Relaxed structures from a DFT study of Cd on Ga's site in GaN (P63mc)

They can include metastable forms and reference structures, such as a clean host or a free molecule. Learned potentials proposed many of the starting structures, and made any amorphous part.

A periodic cell (CdGa77N78, net moment 1 μB), relaxed in HSE06:
156
Lattice="11.1438 -2.7574 5.1846 -1.592 -8.2721 10.3692 6.3679 -5.5148 -10.3692" pbc="T T T"
N 7.964 -6.439 -8.412
Ga 6.373 -7.349 -7.772
N 9.551 -7.357 -5.823
N 12.719 -7.354 -5.827
N 6.368 -7.347 -5.822
N 4.756 -4.608 -5.78
Ga 6.377 -9.186 -5.194
Ga 4.772 -6.442 -5.167
Ga 7.961 -6.439 -5.172
Ga 11.128 -6.428 -5.182
N 6.384 -9.183 -3.25
N 9.555 -9.191 -3.23
N 12.737 -9.189 -3.231
N 15.918 -9.193 -3.223
N 4.776 -6.442 -3.218
N 7.963 -6.435 -3.222
N 11.142 -6.434 -3.231
N 3.182 -3.68 -3.22
N 6.368 -3.678 -3.23
Ga 4.776 -10.072 -2.618
Ga 7.96 -10.112 -2.596
Ga 11.144 -10.111 -2.592
Ga 14.324 -10.112 -2.588
Ga 6.372 -7.354 -2.586
Ga 9.552 -7.355 -2.588
Ga 12.729 -7.353 -2.585
Ga 4.779 -4.599 -2.592
Ga 7.96 -4.594 -2.596
Ga 15.902 -7.362 -2.542
N 6.533 -12.984 -0.719
N 4.758 -9.909 -0.718
N 7.956 -10.115 -0.639
N 11.146 -10.108 -0.638
N 14.326 -10.107 -0.64
N 9.555 -7.354 -0.635
N 12.734 -7.351 -0.635
N 3.162 -7.311 -0.637
N 6.386 -7.326 -0.636
N 4.788 -4.601 -0.638
N 7.968 -4.589 -0.641
N 11.148 -4.6 -0.645
N 3.211 -1.875 -0.636
Ga 7.99 -11.963 -0.005
Cd 4.83 -11.918 0.024
Ga 11.16 -11.945 0.002
Ga 14.328 -11.944 -0.01
Ga 6.372 -9.163 -0.004
Ga 9.549 -9.194 -0.001
Ga 12.735 -9.189 0.002
Ga 3.174 -9.146 -0.001
Ga 4.778 -6.434 -0.004
Ga 7.97 -6.423 0.001
Ga 11.144 -6.435 0.002
Ga 14.321 -6.433 0.017
Ga 3.197 -3.694 0
Ga 6.373 -3.677 -0.004
Ga 1.627 -0.95 -0.001
N 14.313 -11.937 1.933
N 9.555 -3.687 1.938
N 9.552 -14.706 1.953
N 7.955 -11.954 1.955
N 11.143 -11.946 1.957
N 3.183 -9.186 1.956
N 6.361 -9.194 1.955
N 9.546 -9.194 1.954
N 12.73 -9.187 1.954
N 1.589 -6.43 1.957
N 4.778 -6.434 1.953
N 7.961 -6.434 1.956
N 11.141 -6.436 1.956
N 3.189 -3.681 1.955
N 6.372 -3.675 1.954
N 4.761 -11.957 2.169
Ga 6.374 -12.88 2.629
Ga 9.551 -12.867 2.591
Ga 12.737 -12.861 2.588
Ga 4.768 -10.099 2.629
Ga 7.952 -10.115 2.59
Ga 11.14 -10.107 2.591
Ga 14.321 -10.106 2.597
Ga 6.368 -7.356 2.59
Ga 9.551 -7.356 2.592
Ga 12.733 -7.352 2.597
Ga 3.184 -7.349 2.59
Ga 1.595 -4.592 2.589
Ga 4.78 -4.598 2.591
Ga 7.961 -4.597 2.586
Ga 11.149 -4.597 2.587
Ga 3.187 -1.843 2.591
Ga 6.366 -1.836 2.584
N 14.12 -15.742 4.461
N 9.553 -12.865 4.548
N 12.734 -12.857 4.547
N 1.598 -10.113 4.547
N 7.957 -10.11 4.548
N 11.138 -10.105 4.546
N 3.187 -7.351 4.543
N 6.368 -7.355 4.546
N 9.552 -7.353 4.547
N 12.732 -7.344 4.549
N 1.598 -4.591 4.538
N 4.779 -4.596 4.546
N 7.949 -4.609 4.544
N 11.149 -4.597 4.546
N 6.382 -12.876 4.582
N 4.774 -10.095 4.583
Ga 12.681 -14.672 5.209
Ga 4.773 -11.95 5.177
Ga 7.963 -11.945 5.196
Ga 11.139 -11.938 5.185
Ga 3.18 -9.185 5.197
Ga 6.369 -9.191 5.196
Ga 9.547 -9.191 5.184
Ga 12.722 -9.175 5.188
Ga 1.6 -6.429 5.173
Ga 4.777 -6.435 5.183
Ga 7.957 -6.449 5.186
Ga 11.144 -6.436 5.186
Ga 3.186 -3.678 5.185
Ga 6.364 -3.678 5.187
Ga 9.55 -3.735 5.207
N 12.731 -14.705 7.148
N 7.965 -11.944 7.148
N 11.146 -11.948 7.139
N 3.181 -9.189 7.148
N 6.372 -9.19 7.148
N 9.553 -9.189 7.139
N 1.609 -6.427 7.118
N 4.781 -6.432 7.135
N 7.962 -6.434 7.138
N 11.144 -6.43 7.139
Ga 9.555 -12.868 7.775
Ga 12.741 -12.862 7.782
Ga 1.593 -10.115 7.784
Ga 4.775 -10.113 7.773
Ga 7.964 -10.107 7.781
Ga 11.144 -10.108 7.777
Ga 0.033 -7.373 7.75
Ga 6.368 -7.351 7.774
Ga 9.555 -7.351 7.777
Ga 3.189 -7.35 7.779
N 4.783 -10.113 9.728
N 7.968 -10.105 9.737
N 11.148 -10.11 9.731
N 3.221 -7.356 9.731
N 6.376 -7.35 9.723
N 9.558 -7.349 9.73
Ga 7.967 -11.951 10.353
Ga 11.147 -11.955 10.359
Ga 3.191 -9.195 10.364
Ga 6.367 -9.186 10.352
Ga 9.562 -9.186 10.369
N 11.146 -11.968 12.302
N 6.359 -9.182 12.307
N 9.561 -9.186 12.335
Ga 7.954 -10.113 12.889

A periodic cell (CdGa77N78, charge -1), relaxed in HSE06:
156
Lattice="11.1438 -2.7574 5.1846 -1.592 -8.2721 10.3692 6.3679 -5.5148 -10.3692" pbc="T T T"
N 7.962 -6.436 -8.415
Ga 6.366 -7.343 -7.784
N 9.538 -7.358 -5.824
N 12.689 -7.355 -5.826
N 6.363 -7.347 -5.827
N 4.755 -4.608 -5.785
Ga 6.375 -9.185 -5.195
Ga 4.771 -6.441 -5.173
Ga 7.956 -6.439 -5.175
Ga 11.123 -6.434 -5.186
N 6.385 -9.183 -3.253
N 9.556 -9.19 -3.231
N 12.735 -9.191 -3.234
N 15.914 -9.192 -3.232
N 4.776 -6.442 -3.221
N 7.962 -6.436 -3.223
N 11.138 -6.434 -3.231
N 3.181 -3.679 -3.223
N 6.367 -3.678 -3.236
Ga 4.779 -10.083 -2.604
Ga 7.959 -10.112 -2.595
Ga 11.145 -10.111 -2.595
Ga 14.328 -10.11 -2.597
Ga 6.372 -7.356 -2.584
Ga 9.551 -7.354 -2.589
Ga 12.734 -7.352 -2.595
Ga 15.912 -7.357 -2.561
Ga 4.779 -4.599 -2.596
Ga 7.959 -4.593 -2.599
N 6.557 -12.974 -0.714
N 4.779 -9.894 -0.714
N 7.966 -10.11 -0.639
N 11.149 -10.107 -0.639
N 14.326 -10.109 -0.643
N 9.558 -7.351 -0.636
N 12.734 -7.351 -0.639
N 3.162 -7.314 -0.636
N 6.393 -7.318 -0.635
N 4.786 -4.601 -0.64
N 7.968 -4.585 -0.646
N 11.148 -4.598 -0.647
N 3.208 -1.874 -0.636
Ga 7.99 -11.963 -0.007
Cd 4.777 -11.948 0.006
Ga 11.166 -11.946 0.002
Ga 14.331 -11.947 -0.009
Ga 3.184 -9.162 -0.008
Ga 6.373 -9.164 -0.006
Ga 9.552 -9.193 -0.001
Ga 12.738 -9.188 -0.001
Ga 4.78 -6.437 -0.007
Ga 7.972 -6.417 0
Ga 11.146 -6.433 0.001
Ga 14.322 -6.433 0.011
Ga 3.194 -3.692 -0.002
Ga 6.373 -3.676 -0.004
Ga 1.617 -0.934 -0.008
N 9.548 -14.706 1.95
N 14.316 -11.94 1.933
N 9.552 -3.691 1.931
N 7.964 -11.951 1.957
N 11.147 -11.945 1.956
N 3.185 -9.187 1.954
N 6.368 -9.19 1.957
N 9.55 -9.192 1.955
N 12.733 -9.188 1.953
N 1.588 -6.43 1.955
N 4.777 -6.435 1.952
N 7.962 -6.434 1.954
N 11.143 -6.436 1.954
N 3.187 -3.681 1.953
N 6.369 -3.677 1.952
N 4.775 -11.95 2.186
Ga 6.374 -12.871 2.624
Ga 9.553 -12.867 2.59
Ga 12.741 -12.869 2.59
Ga 4.775 -10.104 2.624
Ga 7.954 -10.115 2.589
Ga 11.143 -10.109 2.592
Ga 14.323 -10.111 2.598
Ga 3.184 -7.353 2.587
Ga 6.37 -7.355 2.59
Ga 9.551 -7.354 2.591
Ga 12.733 -7.351 2.596
Ga 1.592 -4.591 2.586
Ga 4.779 -4.598 2.59
Ga 7.963 -4.596 2.594
Ga 11.144 -4.591 2.589
Ga 3.182 -1.84 2.588
Ga 6.365 -1.835 2.591
N 14.141 -15.73 4.469
N 9.552 -12.866 4.548
N 12.736 -12.867 4.545
N 1.597 -10.113 4.543
N 7.958 -10.111 4.548
N 11.139 -10.109 4.546
N 3.183 -7.352 4.541
N 6.362 -7.363 4.546
N 9.551 -7.357 4.546
N 12.728 -7.344 4.549
N 1.594 -4.592 4.535
N 4.771 -4.601 4.544
N 7.936 -4.632 4.545
N 11.142 -4.593 4.544
N 6.387 -12.878 4.584
N 4.772 -10.091 4.585
Ga 12.707 -14.72 5.175
Ga 4.773 -11.951 5.165
Ga 11.148 -11.951 5.181
Ga 7.965 -11.947 5.194
Ga 3.178 -9.185 5.195
Ga 6.367 -9.193 5.195
Ga 9.549 -9.193 5.182
Ga 12.723 -9.177 5.186
Ga 1.596 -6.429 5.174
Ga 4.775 -6.437 5.181
Ga 7.951 -6.449 5.183
Ga 11.139 -6.425 5.182
Ga 3.183 -3.678 5.183
Ga 6.364 -3.678 5.177
Ga 9.525 -3.69 5.175
N 12.73 -14.709 7.138
N 7.966 -11.944 7.146
N 11.147 -11.948 7.137
N 3.178 -9.188 7.147
N 6.372 -9.192 7.147
N 9.553 -9.19 7.137
N 1.608 -6.425 7.116
N 4.78 -6.433 7.134
N 7.961 -6.438 7.138
N 11.143 -6.43 7.137
Ga 9.556 -12.869 7.773
Ga 12.744 -12.872 7.77
Ga 1.589 -10.112 7.785
Ga 4.773 -10.114 7.771
Ga 7.964 -10.107 7.782
Ga 11.144 -10.111 7.776
Ga 0.025 -7.365 7.764
Ga 6.369 -7.352 7.775
Ga 9.555 -7.352 7.776
Ga 3.186 -7.348 7.782
N 4.781 -10.114 9.724
N 7.968 -10.105 9.732
N 11.145 -10.11 9.729
N 3.233 -7.352 9.731
N 6.381 -7.351 9.722
N 9.559 -7.352 9.728
Ga 11.147 -11.954 10.359
Ga 7.967 -11.947 10.358
Ga 3.188 -9.192 10.362
Ga 6.367 -9.188 10.358
Ga 9.557 -9.188 10.381
N 11.145 -11.965 12.301
N 6.353 -9.183 12.3
N 9.554 -9.19 12.334
Ga 7.938 -10.122 12.947
